Relaxed structures: P42/nmc HfO2(001) on I-42d MgSiAs2(001)

5 cells of HfO2(001) on 2 of MgSiAs2(001), with [2-10] along [110]; the film is strained by +4.7% and +4.7% in the plane and −1.7% along its normal. The learned potential PET-MAD placed the film on the substrate, for up to three pairs of terminations. DFT then relaxed up to 6 Å on each side of the interface, with the rest of the substrate held and the rest of the film rigid, and the same atoms of each slab alone.

The interface (36 As, 35 Hf, 18 Mg, 70 O and 18 Si atoms), relaxed in r2SCAN+rVV10:
177
Lattice="5.9008 5.9008 0 -5.9008 5.9008 0 0 0 56" pbc="T T F"
As 1.147 3.676 6.915
As 1.147 9.577 6.915
Mg -5.557 5.646 8.335
Mg 0.344 5.646 8.335
Si 2.47 3.303 8.613
Si 2.47 9.204 8.613
As -1.699 4.504 9.677
As 4.202 4.504 9.677
As -4.203 7.345 9.773
As 1.698 7.345 9.773
Mg -0.064 2.935 11.027
Mg -0.064 8.835 11.027
Si -2.931 5.905 11.144
Si 2.97 5.905 11.144
As -4.453 4.613 12.401
As 1.448 4.613 12.401
As -1.476 7.176 12.459
As 4.425 7.176 12.459
Si 0 0 13.761
Mg -2.95 2.95 13.761
Mg 2.95 2.95 13.761
Si 0 5.901 13.761
As 1.262 1.475 15.094
As -1.262 4.426 15.094
As 1.262 7.376 15.094
As -1.262 10.326 15.094
Si 0 2.95 16.428
Mg -2.95 5.901 16.428
Mg 2.95 5.901 16.428
Si 0 8.851 16.428
As -1.475 1.688 17.762
As 1.475 4.213 17.762
As -1.475 7.589 17.762
As 1.475 10.114 17.762
Mg 0 0 19.095
Si -2.95 2.95 19.095
Si 2.95 2.95 19.095
Mg 0 5.901 19.095
As -1.688 4.426 20.429
As 4.213 4.426 20.429
As -4.213 7.376 20.429
As 1.688 7.376 20.429
Mg 0 2.95 21.763
Si -2.95 5.901 21.763
Si 2.95 5.901 21.763
Mg 0 8.851 21.763
As -4.426 4.638 23.096
As 1.475 4.638 23.096
As -1.475 7.163 23.096
As 4.426 7.163 23.096
Si 0 0 24.43
Mg -2.95 2.95 24.43
Mg 2.95 2.95 24.43
Si 0 5.901 24.43
As 1.361 7.307 25.746
As -1.288 10.315 25.738
As 1.207 1.542 25.799
As -1.32 4.48 25.81
Si -0.08 8.683 26.95
Si 0.014 3.097 27.175
Mg -3.091 5.933 27.163
Mg 3.232 6.032 27.25
As 1.305 9.972 28.325
As 1.635 4.388 28.449
As -1.405 7.41 28.399
As -1.249 1.794 28.795
Si 2.711 8.73 29.736
Si -2.297 9.105 29.756
As -0.297 10.405 30.086
Mg 0.212 6.286 30.227
Mg 0.823 2.969 30.398
O 1.73 7.699 30.603
As -2.67 4.65 31.049
O 1.286 1.429 31.51
O 0.7 4.674 31.605
O 3.796 5.965 31.566
O -0.753 7.497 31.656
Hf -0.289 0.369 32.288
Hf -2.72 7.389 32.323
Hf 0.727 8.629 32.28
Hf 2.407 5.231 32.676
Hf -0.946 4.183 32.919
O 0.379 10.507 33.214
O -0.685 2.188 33.26
O 2.915 3.307 33.286
O 1.676 7.019 33.334
O -1.557 5.998 33.638
O 4.151 5.789 34.15
O -3.906 6.946 34.117
O -0.289 8.327 34.204
O -2.53 3.602 34.272
O 0.81 4.615 34.261
Hf 0.333 6.62 35.038
Hf 3.931 7.715 35.047
Hf -0.743 10.126 35.038
Hf 1.66 2.905 35.079
Hf -3.057 5.408 35.121
O -0.117 2.096 35.912
O 2.212 6.86 35.944
O -2.423 9.208 35.934
O 1.104 10.443 35.93
O -1.234 5.59 36.087
O -2.322 2.888 36.846
O 1.258 4.001 36.848
O 4.765 5.312 36.831
O -3.506 6.563 36.821
O 0.007 7.691 36.824
Hf -0.439 3.186 37.76
Hf 3.102 4.367 37.76
Hf -5.16 5.547 37.76
Hf -1.619 6.727 37.76
Hf 1.921 7.907 37.76
O 0.154 1.417 38.749
O -1.026 4.957 38.749
O 2.514 6.138 38.749
O -2.206 8.498 38.749
O 1.334 9.678 38.749
O -2.208 2.599 39.301
O 1.333 3.779 39.301
O 4.873 4.959 39.301
O -3.388 6.139 39.301
O 0.153 7.319 39.301
Hf 1.92 2.007 40.292
Hf -2.801 4.367 40.292
Hf 0.739 5.548 40.292
Hf 4.28 6.728 40.292
Hf -0.441 9.088 40.292
O 0.15 1.421 41.281
O -1.031 4.961 41.281
O 2.51 6.141 41.281
O -2.211 8.502 41.281
O 1.33 9.682 41.281
O -2.21 2.598 41.833
O 1.331 3.778 41.833
O 4.871 4.958 41.833
O -3.39 6.138 41.833
O 0.15 7.318 41.833
Hf -0.439 3.186 42.823
Hf 3.102 4.367 42.823
Hf -5.16 5.547 42.823
Hf -1.619 6.727 42.823
Hf 1.921 7.907 42.823
O -0.187 1.306 43.73
O -1.368 4.847 43.73
O 2.173 6.027 43.73
O -2.548 8.387 43.73
O 0.993 9.567 43.73
O 0.561 3.534 44.69
O 4.102 4.715 44.69
O -4.16 5.895 44.69
O -0.619 7.075 44.69
O 2.921 8.255 44.69
Hf 0.895 1.65 45.539
Hf -3.825 4.01 45.539
Hf -0.285 5.19 45.539
Hf 3.256 6.37 45.539
Hf -1.465 8.731 45.539
O -0.927 1.318 46.344
O -2.107 4.859 46.344
O 1.433 6.039 46.344
O -3.288 8.399 46.344
O 0.253 9.579 46.344
O 0.051 4.255 47.483
O 3.592 5.435 47.483
O -4.67 6.615 47.483
O -1.129 7.795 47.483
O 2.411 8.975 47.483
Hf -1.809 3.927 48.251
Hf 1.732 5.107 48.251
Hf 5.272 6.288 48.251
Hf -2.989 7.468 48.251
Hf 0.552 8.648 48.251
O -1.203 2.102 49.055
O 2.337 3.282 49.055
O -2.384 5.643 49.055
O 1.157 6.823 49.055
O -0.023 10.363 49.055

The strained slab of P42/nmc HfO2(001) alone (35 Hf and 70 O atoms), relaxed in r2SCAN+rVV10:
105
Lattice="5.9008 5.9008 0 -5.9008 5.9008 0 0 0 30.72" pbc="T T F"
O 0.625 2.483 6.614
O -4.096 4.843 6.614
O -0.555 6.023 6.615
O 2.986 7.204 6.615
O -1.736 9.564 6.614
Hf -1.21 1.871 7.413
Hf 2.33 3.052 7.413
Hf -2.391 5.412 7.413
Hf 1.15 6.592 7.413
Hf -0.031 10.133 7.412
O -1.531 3.733 8.177
O 2.01 4.913 8.177
O 5.55 6.093 8.177
O -2.712 7.273 8.177
O 0.829 8.453 8.177
O 1.433 2.763 9.325
O -3.288 5.123 9.325
O 0.254 6.304 9.325
O 3.794 7.484 9.325
O -0.928 9.844 9.324
Hf -2.438 3.409 10.126
Hf 1.102 4.588 10.125
Hf 4.643 5.769 10.125
Hf -3.619 6.949 10.125
Hf -0.078 8.129 10.125
O 0.4 0.71 10.971
O -0.78 4.251 10.971
O 2.761 5.431 10.971
O -1.96 7.791 10.97
O 1.581 8.972 10.971
O -2.093 2.316 11.925
O 1.448 3.496 11.925
O -3.273 5.856 11.925
O 0.268 7.037 11.925
O -0.912 10.577 11.925
Hf -0.439 3.25 12.829
Hf 3.101 4.43 12.829
Hf -5.16 5.61 12.829
Hf -1.619 6.79 12.829
Hf 1.921 7.97 12.829
O 0.153 1.48 13.818
O -1.027 5.021 13.818
O 2.514 6.201 13.818
O -2.207 8.561 13.818
O 1.334 9.742 13.818
O -2.208 2.662 14.371
O 1.332 3.842 14.371
O 4.873 5.023 14.371
O -3.388 6.203 14.371
O 0.152 7.383 14.371
Hf 1.919 2.071 15.361
Hf -2.801 4.431 15.361
Hf 0.739 5.611 15.361
Hf 4.28 6.791 15.361
Hf -0.441 9.152 15.361
O 0.149 1.484 16.351
O -1.031 5.025 16.351
O 2.509 6.205 16.351
O -2.211 8.565 16.351
O 1.329 9.745 16.351
O -2.21 2.661 16.903
O 1.33 3.841 16.903
O 4.87 5.021 16.903
O -3.391 6.202 16.903
O 0.15 7.382 16.903
Hf -0.439 3.25 17.892
Hf 3.101 4.43 17.892
Hf -5.16 5.61 17.892
Hf -1.619 6.79 17.892
Hf 1.921 7.97 17.892
O -0.188 1.369 18.8
O -1.368 4.91 18.8
O 2.172 6.09 18.8
O -2.548 8.45 18.8
O 0.992 9.631 18.8
O 0.561 3.598 19.759
O 4.101 4.778 19.759
O -4.16 5.958 19.759
O -0.619 7.138 19.759
O 2.921 8.318 19.759
Hf 0.895 1.713 20.608
Hf -3.826 4.073 20.608
Hf -0.285 5.253 20.608
Hf 3.255 6.434 20.608
Hf -1.465 8.794 20.608
O -0.928 1.381 21.414
O -2.108 4.922 21.414
O 1.433 6.102 21.414
O -3.288 8.463 21.414
O 0.253 9.643 21.414
O 0.051 4.318 22.553
O 3.591 5.498 22.553
O -4.67 6.678 22.553
O -1.13 7.859 22.553
O 2.411 9.039 22.553
Hf -1.809 3.991 23.321
Hf 1.731 5.171 23.321
Hf 5.272 6.351 23.321
Hf -2.989 7.531 23.321
Hf 0.551 8.711 23.321
O -1.204 2.166 24.124
O 2.337 3.346 24.124
O -2.384 5.706 24.124
O 1.156 6.886 24.124
O -0.024 10.427 24.124
